Relaxed crystal structures

Eu2TiO4 (I4/mmm), relaxed in PBE:
{"group": "I4/mmm", "cell": {"a": 3.912, "c": 12.357}, "sites": [["Eu", "4e", 0, 0, 0.3559], ["Ti", "2a", 0, 0, 0], ["O", "4c", 0, 0.5, 0], ["O", "4e", 0, 0, 0.1644]]}

Eu8O9Br2 (P-3m1), relaxed in PBE:
{"group": "P-3m1", "cell": {"a": 3.826, "c": 28.414}, "sites": [["O", "1a", 0, 0, 0], ["Eu", "2d", "1/3", "2/3", 0.0505], ["O", "2d", "2/3", "1/3", 0.0911], ["Eu", "2c", 0, 0, 0.1523], ["O", "2d", "1/3", "2/3", 0.18], ["Eu", "2d", "2/3", "1/3", 0.2542], ["O", "2c", 0, 0, 0.2614], ["O", "2d", "2/3", "1/3", 0.334], ["Eu", "2c", 0, 0, 0.3606], ["Br", "2d", "1/3", "2/3", 0.4303]]}

Eu2TiO3Br (P4/nmm), relaxed in PBE:
{"group": "P4/nmm", "origin": 2, "cell": {"a": 3.996, "c": 15.663}, "sites": [["O", "2c", 0.25, 0.25, 0.0665], ["Eu", "2c", 0.75, 0.75, 0.0831], ["Ti", "2c", 0.25, 0.25, 0.1925], ["O", "4f", 0.75, 0.25, 0.2043], ["Eu", "2c", 0.75, 0.75, 0.3046], ["Br", "2c", 0.25, 0.25, 0.3932]]}

Eu6O5Br4 (P-4m2), relaxed in PBE:
{"group": "P-4m2", "cell": {"a": 4.032, "c": 22.218}, "sites": [["O", "1a", 0, 0, 0], ["Eu", "2g", 0, 0.5, 0.0565], ["Br", "2g", 0, 0.5, 0.8625], ["Eu", "2g", 0, 0.5, 0.2566], ["O", "2e", 0, 0, 0.2994], ["O", "2f", 0.5, 0.5, 0.2994], ["Eu", "2g", 0, 0.5, 0.6438], ["Br", "2g", 0, 0.5, 0.426]]}
